Relaxed structures from a DFT study of Ti(N(CH3)2)2CpN adsorbed on N/Ti-terminated TiN(100)

They can include metastable forms and reference structures, such as a clean host or a free molecule. Learned potentials proposed many of the starting structures, and made any amorphous part.

A slab (C9H17N63Ti61), relaxed in rev-vdW-DF2 with the first 60 atoms held:
150
Lattice="12.3329 0 0 -5.8037 10.882 0 0 0 27.5" pbc="T T F"
N 0.01 0 6
Ti 7.627 0.363 6
N 2.912 0.726 6
Ti 10.529 1.088 6
N 5.814 1.451 6
Ti 1.098 1.814 6
N 8.716 2.176 6
Ti 4 2.539 6
N -0.715 2.902 6
Ti 6.902 3.265 6
N 2.186 3.627 6
Ti 9.804 3.99 6
N 5.088 4.353 6
Ti 0.373 4.715 6
N 7.99 5.078 6
Ti 3.275 5.441 6
N -1.441 5.804 6
Ti 6.177 6.167 6
N 1.461 6.529 6
Ti -3.255 6.892 6
N 4.363 7.255 6
Ti -0.353 7.617 6
N 7.265 7.98 6
Ti 2.549 8.343 6
N -2.166 8.706 6
Ti 5.451 9.068 6
N 0.736 9.431 6
Ti -3.98 9.794 6
N 3.637 10.156 6
Ti -1.078 10.519 6
Ti 0.01 0 8.115
N 7.627 0.363 8.115
Ti 2.912 0.726 8.115
N 10.529 1.088 8.115
Ti 5.814 1.451 8.115
N 1.098 1.814 8.115
Ti 8.716 2.176 8.115
N 4 2.539 8.115
Ti -0.715 2.902 8.115
N 6.902 3.265 8.115
Ti 2.186 3.627 8.115
N 9.804 3.99 8.115
Ti 5.088 4.353 8.115
N 0.373 4.715 8.115
Ti 7.99 5.078 8.115
N 3.275 5.441 8.115
Ti -1.441 5.804 8.115
N 6.177 6.167 8.115
Ti 1.461 6.529 8.115
N -3.255 6.892 8.115
Ti 4.363 7.255 8.115
N -0.353 7.617 8.115
Ti 7.265 7.98 8.115
N 2.549 8.343 8.115
Ti -2.166 8.706 8.115
N 5.451 9.068 8.115
Ti 0.736 9.431 8.115
N -3.98 9.794 8.115
Ti 3.637 10.156 8.115
N -1.078 10.519 8.115
N 0.009 0.001 10.245
Ti 7.636 0.362 10.214
N 2.91 0.731 10.242
Ti 10.533 1.088 10.216
N 5.81 1.452 10.239
Ti 1.114 1.841 10.231
N 8.715 2.176 10.239
Ti 3.984 2.569 10.236
N -0.709 2.909 10.248
Ti 6.893 3.275 10.228
Ti 9.805 3.985 10.22
Ti 0.415 4.731 10.233
N 7.988 5.082 10.247
N -1.44 5.801 10.247
Ti 6.148 6.166 10.233
Ti -3.263 6.895 10.223
N 4.359 7.249 10.248
Ti -0.331 7.602 10.214
N 7.259 7.979 10.243
Ti 2.552 8.299 10.227
N -2.165 8.702 10.246
Ti 5.435 9.044 10.228
N 0.736 9.429 10.243
Ti -3.986 9.796 10.22
N 3.635 10.148 10.244
Ti -1.088 10.518 10.216
N 2.191 3.635 10.258
N 5.082 4.358 10.263
N 1.467 6.524 10.269
Ti 3.269 5.445 10.355
Ti 2.915 0.709 12.237
Ti 5.82 1.422 12.223
Ti 8.708 2.178 12.231
Ti -0.741 2.891 12.242
Ti 8.006 5.085 12.25
Ti -1.458 5.801 12.232
Ti 7.276 7.983 12.245
Ti -2.175 8.709 12.235
Ti 0.729 9.443 12.227
Ti 3.635 10.185 12.239
Ti -5.792 10.88 12.231
N 4.013 2.52 12.349
Ti 5.184 4.313 12.33
N 0.342 4.712 12.324
N 6.195 6.168 12.341
N 2.536 8.375 12.31
N 5.456 9.093 12.35
N 7.627 0.357 12.383
N 10.528 1.088 12.387
N 1.084 1.799 12.363
N 6.924 3.24 12.356
Ti 2.158 3.58 12.408
N 9.805 3.989 12.39
N -3.256 6.895 12.392
Ti 4.386 7.308 12.383
N -0.38 7.633 12.363
N -3.983 9.796 12.389
N -1.081 10.517 12.388
N 3.296 5.436 12.482
Ti 1.399 6.568 12.627
N 1.685 6.423 14.444
H 5.081 3.136 14.462
Ti 3.223 5.534 14.473
N 2.11 3.556 14.596
N 4.364 7.399 14.57
H 7.631 3.894 14.73
H 6.232 8.411 14.721
H 3.613 2.038 14.77
H 6.324 6.606 14.786
H 2.597 8.55 14.829
H 4.139 9.51 14.811
H 1.924 1.457 14.89
H 0.114 2.839 14.881
H 0.301 4.643 14.86
C 5.411 3.995 15.05
C 2.615 2.289 15.146
C 5.734 7.478 15.082
C 3.649 8.555 15.128
C 0.763 3.703 15.173
C 6.793 4.241 15.337
C 4.669 4.511 16.182
H 5.745 7.53 16.185
H 3.697 8.547 16.234
H 2.673 2.314 16.251
H 0.802 3.688 16.28
H 3.65 4.231 16.465
C 6.894 4.899 16.568
H 7.815 5.245 17.034
C 5.593 5.069 17.086
H 5.338 5.54 18.034

A slab (C9H17N63Ti61), relaxed in rev-vdW-DF2 with the first 60 atoms held:
150
Lattice="12.3329 0 0 -5.8037 10.882 0 0 0 27.5" pbc="T T F"
N 0.01 0 6
Ti 7.627 0.363 6
N 2.912 0.726 6
Ti 10.529 1.088 6
N 5.814 1.451 6
Ti 1.098 1.814 6
N 8.716 2.176 6
Ti 4 2.539 6
N -0.715 2.902 6
Ti 6.902 3.265 6
N 2.186 3.627 6
Ti 9.804 3.99 6
N 5.088 4.353 6
Ti 0.373 4.715 6
N 7.99 5.078 6
Ti 3.275 5.441 6
N -1.441 5.804 6
Ti 6.177 6.167 6
N 1.461 6.529 6
Ti -3.255 6.892 6
N 4.363 7.255 6
Ti -0.353 7.617 6
N 7.265 7.98 6
Ti 2.549 8.343 6
N -2.166 8.706 6
Ti 5.451 9.068 6
N 0.736 9.431 6
Ti -3.98 9.794 6
N 3.637 10.156 6
Ti -1.078 10.519 6
Ti 0.01 0 8.115
N 7.627 0.363 8.115
Ti 2.912 0.726 8.115
N 10.529 1.088 8.115
Ti 5.814 1.451 8.115
N 1.098 1.814 8.115
Ti 8.716 2.176 8.115
N 4 2.539 8.115
Ti -0.715 2.902 8.115
N 6.902 3.265 8.115
Ti 2.186 3.627 8.115
N 9.804 3.99 8.115
Ti 5.088 4.353 8.115
N 0.373 4.715 8.115
Ti 7.99 5.078 8.115
N 3.275 5.441 8.115
Ti -1.441 5.804 8.115
N 6.177 6.167 8.115
Ti 1.461 6.529 8.115
N -3.255 6.892 8.115
Ti 4.363 7.255 8.115
N -0.353 7.617 8.115
Ti 7.265 7.98 8.115
N 2.549 8.343 8.115
Ti -2.166 8.706 8.115
N 5.451 9.068 8.115
Ti 0.736 9.431 8.115
N -3.98 9.794 8.115
Ti 3.637 10.156 8.115
N -1.078 10.519 8.115
N 0.013 0.007 10.244
Ti 7.608 0.374 10.226
Ti 10.528 1.088 10.22
N 5.81 1.451 10.248
Ti 1.144 1.82 10.232
N 8.713 2.177 10.244
N -0.712 2.899 10.25
Ti 6.877 3.251 10.235
Ti 9.796 3.993 10.225
Ti 0.393 4.702 10.231
N 7.986 5.073 10.246
Ti 3.274 5.407 10.237
N -1.439 5.8 10.244
Ti 6.17 6.147 10.234
N 1.463 6.526 10.243
Ti -3.261 6.89 10.214
N 4.361 7.249 10.238
Ti -0.355 7.614 10.219
N 7.268 7.985 10.243
Ti 2.551 8.341 10.218
N -2.164 8.709 10.243
Ti 5.455 9.068 10.209
N 0.729 9.432 10.246
Ti -3.964 9.821 10.215
N 3.634 10.158 10.241
Ti -1.096 10.559 10.227
N 2.918 0.736 10.269
N 2.19 3.624 10.258
N 5.084 4.342 10.262
Ti 3.999 2.537 10.351
Ti 8.725 2.179 12.245
Ti -0.74 2.9 12.241
Ti -1.441 5.802 12.236
Ti 1.456 6.543 12.237
Ti 4.353 7.285 12.224
Ti 7.256 7.972 12.229
Ti -2.163 8.688 12.229
Ti 0.745 9.407 12.238
Ti 3.634 10.16 12.232
Ti 6.522 10.878 12.23
N 1.069 1.805 12.326
N 6.919 3.271 12.342
Ti 5.155 4.431 12.334
Ti 8.012 5.079 12.252
N 3.278 5.464 12.349
N -1.074 10.483 12.312
N 7.643 0.344 12.352
N 10.529 1.085 12.389
Ti 5.864 1.41 12.383
Ti 2.136 3.66 12.408
N 9.804 3.99 12.395
N 0.354 4.724 12.368
N 6.186 6.2 12.357
N -3.256 6.894 12.385
N -0.356 7.615 12.389
N 2.551 8.345 12.391
N 5.452 9.072 12.378
N -3.994 9.771 12.357
N 4.017 2.552 12.481
Ti 2.878 0.666 12.628
N 3.059 0.93 14.443
Ti 4.002 2.435 14.472
H 4.531 5.428 14.458
N 5.881 1.318 14.57
N 2.097 3.662 14.597
H 8.004 1.286 14.728
H 7.142 5.943 14.717
H 7.252 2.929 14.779
H 2.727 5.702 14.773
H 0.86 10.227 14.813
H -0.95 10.359 14.831
H 1 1.859 14.863
H -0.001 3.37 14.899
H 0.959 5.437 14.885
C 5.225 4.816 15.04
C 7.131 1.885 15.082
C 1.957 5.018 15.146
C -0.017 10.845 15.13
C 0.976 2.904 15.181
C 6.564 5.243 15.325
H 7.162 1.853 16.186
C 4.811 4.018 16.176
H 0.02 10.876 16.236
H 1.014 2.93 16.288
H 2.014 5.024 16.252
H 3.78 3.791 16.462
C 6.962 4.71 16.555
H 7.941 4.834 17.017
C 5.891 3.956 17.077
H 5.887 3.423 18.027

A slab (C9H17N63Ti61), relaxed in rev-vdW-DF2 with the first 60 atoms held:
150
Lattice="12.3329 0 0 -5.8037 10.882 0 0 0 27.5" pbc="T T F"
N 0.01 0 6
Ti 7.627 0.363 6
N 2.912 0.726 6
Ti 10.529 1.088 6
N 5.814 1.451 6
Ti 1.098 1.814 6
N 8.716 2.176 6
Ti 4 2.539 6
N -0.715 2.902 6
Ti 6.902 3.265 6
N 2.186 3.627 6
Ti 9.804 3.99 6
N 5.088 4.353 6
Ti 0.373 4.715 6
N 7.99 5.078 6
Ti 3.275 5.441 6
N -1.441 5.804 6
Ti 6.177 6.167 6
N 1.461 6.529 6
Ti -3.255 6.892 6
N 4.363 7.255 6
Ti -0.353 7.617 6
N 7.265 7.98 6
Ti 2.549 8.343 6
N -2.166 8.706 6
Ti 5.451 9.068 6
N 0.736 9.431 6
Ti -3.98 9.794 6
N 3.637 10.156 6
Ti -1.078 10.519 6
Ti 0.01 0 8.115
N 7.627 0.363 8.115
Ti 2.912 0.726 8.115
N 10.529 1.088 8.115
Ti 5.814 1.451 8.115
N 1.098 1.814 8.115
Ti 8.716 2.176 8.115
N 4 2.539 8.115
Ti -0.715 2.902 8.115
N 6.902 3.265 8.115
Ti 2.186 3.627 8.115
N 9.804 3.99 8.115
Ti 5.088 4.353 8.115
N 0.373 4.715 8.115
Ti 7.99 5.078 8.115
N 3.275 5.441 8.115
Ti -1.441 5.804 8.115
N 6.177 6.167 8.115
Ti 1.461 6.529 8.115
N -3.255 6.892 8.115
Ti 4.363 7.255 8.115
N -0.353 7.617 8.115
Ti 7.265 7.98 8.115
N 2.549 8.343 8.115
Ti -2.166 8.706 8.115
N 5.451 9.068 8.115
Ti 0.736 9.431 8.115
N -3.98 9.794 8.115
Ti 3.637 10.156 8.115
N -1.078 10.519 8.115
Ti 7.621 0.366 10.22
Ti 10.555 1.073 10.21
N 5.809 1.453 10.242
Ti 1.101 1.77 10.232
N 8.718 2.175 10.245
Ti 3.985 2.517 10.231
N -0.712 2.901 10.244
Ti 6.896 3.268 10.224
N 2.184 3.615 10.246
Ti 9.798 3.994 10.22
N 5.086 4.354 10.245
Ti 0.383 4.715 10.223
N 7.987 5.082 10.242
Ti 3.277 5.44 10.229
N -1.443 5.805 10.242
Ti 6.19 6.191 10.232
N 1.467 6.526 10.243
Ti -3.277 6.905 10.227
N 4.373 7.263 10.247
Ti -0.344 7.612 10.221
Ti 2.555 8.335 10.223
N -2.17 8.708 10.248
Ti 5.491 9.086 10.233
N 0.734 9.433 10.242
Ti -4.008 9.811 10.244
N 3.64 10.154 10.245
Ti -1.1 10.533 10.228
N 0.009 0 10.266
N 2.907 0.718 10.265
N 7.27 7.989 10.266
Ti 5.811 1.445 12.237
Ti 8.704 2.183 12.231
Ti -0.723 2.909 12.229
Ti 2.194 3.636 12.24
Ti 5.096 4.349 12.232
Ti 7.994 5.083 12.236
Ti -1.435 5.796 12.23
Ti 1.459 6.531 12.24
Ti 4.36 7.245 12.24
Ti -2.134 8.687 12.227
Ti 0.745 9.43 12.231
Ti 3.628 10.159 12.23
N 10.499 1.106 12.332
N 1.087 1.826 12.336
N 5.436 9.072 12.34
N 7.626 0.363 12.393
Ti 2.893 0.698 12.402
N 4.006 2.539 12.361
N 6.899 3.266 12.392
N 9.802 3.992 12.392
N 0.374 4.712 12.393
N 3.28 5.438 12.399
N 6.181 6.162 12.365
N -3.238 6.891 12.352
N -0.348 7.615 12.4
Ti 7.284 8.011 12.405
N 2.554 8.343 12.393
N -3.964 9.786 12.399
N -1.069 10.506 12.356
Ti 12.292 0.03 12.635
N 12.276 0.04 14.489
H 3.173 2.796 14.634
N 2.835 0.687 14.692
H 5.651 6.739 14.679
N 7.313 8.08 14.7
H 4.945 1.057 14.757
H 1.447 2.285 14.802
H 8.041 6.065 14.765
H 5.238 8.491 14.826
H -3.05 7.318 14.967
H -1.332 10.239 14.982
C 2.481 2.063 15.1
C 5.949 7.708 15.129
C 4.175 0.392 15.214
C 8.24 7.065 15.214
Ti -4.55 10.153 15.33
H 2.563 2.219 16.189
H 5.867 7.578 16.221
H 4.25 0.541 16.305
H 8.163 6.931 16.307
H 0.2 1.429 17.165
H 5.398 9.973 17.177
C 0.637 0.448 17.331
C 6.466 10.099 17.336
C 2.006 0.164 17.556
H 2.8 0.897 17.644
C 7.41 9.069 17.566
H 7.184 8.013 17.663
C -3.641 9.648 17.693
H -2.706 9.118 17.866

A slab (C9H17N63Ti61), relaxed in rev-vdW-DF2 with the first 60 atoms held:
150
Lattice="12.3329 0 0 -5.8037 10.882 0 0 0 27.5" pbc="T T F"
N 0.01 0 6
Ti 7.627 0.363 6
N 2.912 0.726 6
Ti 10.529 1.088 6
N 5.814 1.451 6
Ti 1.098 1.814 6
N 8.716 2.176 6
Ti 4 2.539 6
N -0.715 2.902 6
Ti 6.902 3.265 6
N 2.186 3.627 6
Ti 9.804 3.99 6
N 5.088 4.353 6
Ti 0.373 4.715 6
N 7.99 5.078 6
Ti 3.275 5.441 6
N -1.441 5.804 6
Ti 6.177 6.167 6
N 1.461 6.529 6
Ti -3.255 6.892 6
N 4.363 7.255 6
Ti -0.353 7.617 6
N 7.265 7.98 6
Ti 2.549 8.343 6
N -2.166 8.706 6
Ti 5.451 9.068 6
N 0.736 9.431 6
Ti -3.98 9.794 6
N 3.637 10.156 6
Ti -1.078 10.519 6
Ti 0.01 0 8.115
N 7.627 0.363 8.115
Ti 2.912 0.726 8.115
N 10.529 1.088 8.115
Ti 5.814 1.451 8.115
N 1.098 1.814 8.115
Ti 8.716 2.176 8.115
N 4 2.539 8.115
Ti -0.715 2.902 8.115
N 6.902 3.265 8.115
Ti 2.186 3.627 8.115
N 9.804 3.99 8.115
Ti 5.088 4.353 8.115
N 0.373 4.715 8.115
Ti 7.99 5.078 8.115
N 3.275 5.441 8.115
Ti -1.441 5.804 8.115
N 6.177 6.167 8.115
Ti 1.461 6.529 8.115
N -3.255 6.892 8.115
Ti 4.363 7.255 8.115
N -0.353 7.617 8.115
Ti 7.265 7.98 8.115
N 2.549 8.343 8.115
Ti -2.166 8.706 8.115
N 5.451 9.068 8.115
Ti 0.736 9.431 8.115
N -3.98 9.794 8.115
Ti 3.637 10.156 8.115
N -1.078 10.519 8.115
N 0.006 0.001 10.239
Ti 7.643 0.39 10.231
N 2.911 0.726 10.239
Ti 10.513 1.118 10.236
N 5.82 1.458 10.247
Ti 1.089 1.824 10.228
Ti 4.001 2.534 10.22
Ti 6.944 3.28 10.233
N 2.184 3.631 10.247
N 5.089 4.351 10.247
Ti 0.344 4.715 10.234
Ti 3.266 5.444 10.223
N -1.445 5.798 10.248
Ti 6.198 6.151 10.213
N 1.455 6.528 10.244
Ti -3.252 6.848 10.227
N 4.364 7.251 10.246
Ti -0.369 7.593 10.228
N 7.265 7.979 10.243
Ti 2.544 8.345 10.22
N -2.169 8.697 10.244
Ti 5.441 9.068 10.216
N 0.735 9.432 10.245
Ti -3.971 9.793 10.214
N 3.636 10.162 10.242
Ti -1.075 10.519 10.216
N 8.72 2.184 10.258
N -0.722 2.908 10.264
N 7.997 5.073 10.269
Ti 9.798 3.994 10.355
Ti 2.904 0.727 12.231
Ti 5.789 1.44 12.242
Ti 2.203 3.634 12.25
Ti 5.071 4.351 12.232
Ti 1.472 6.531 12.245
Ti 4.354 7.258 12.235
Ti 7.258 7.992 12.226
Ti -2.169 8.734 12.239
Ti 0.738 9.429 12.231
Ti 3.64 10.14 12.237
Ti -5.788 10.853 12.223
N 10.542 1.069 12.349
Ti -0.619 2.863 12.332
N 6.871 3.261 12.324
N 0.391 4.718 12.341
N -3.268 6.924 12.31
N -0.348 7.642 12.35
N 7.613 0.348 12.363
N 1.12 1.79 12.356
Ti 8.688 2.129 12.408
N 4.002 2.538 12.39
N 3.273 5.444 12.392
Ti -1.418 5.858 12.383
N 6.149 6.182 12.363
N 2.546 8.345 12.389
N 5.448 9.066 12.388
N -3.98 9.789 12.383
N -1.079 10.52 12.387
N 9.826 3.985 12.482
Ti 7.928 5.117 12.627
N 8.213 4.97 14.444
H -0.715 1.687 14.46
Ti 9.752 4.083 14.474
N 8.64 2.104 14.596
N -1.442 5.949 14.57
H 1.833 2.451 14.731
H 0.424 6.965 14.723
H 10.15 0.594 14.775
H 0.52 5.16 14.784
H -3.21 7.098 14.831
H -1.67 8.061 14.809
H 8.463 0.004 14.884
H 6.647 1.382 14.882
H 6.828 3.186 14.858
C -0.388 2.548 15.048
C 9.149 0.839 15.146
C -0.072 6.03 15.082
C -2.157 7.105 15.128
C 7.293 2.248 15.173
C 0.993 2.796 15.337
C -1.133 3.062 16.179
H -0.06 6.08 16.185
H -2.108 7.098 16.234
H 9.201 0.862 16.252
H 7.332 2.236 16.28
H 10.181 2.779 16.461
C 1.091 3.453 16.568
H 2.012 3.801 17.034
C -0.211 3.62 17.084
H -0.467 4.09 18.033
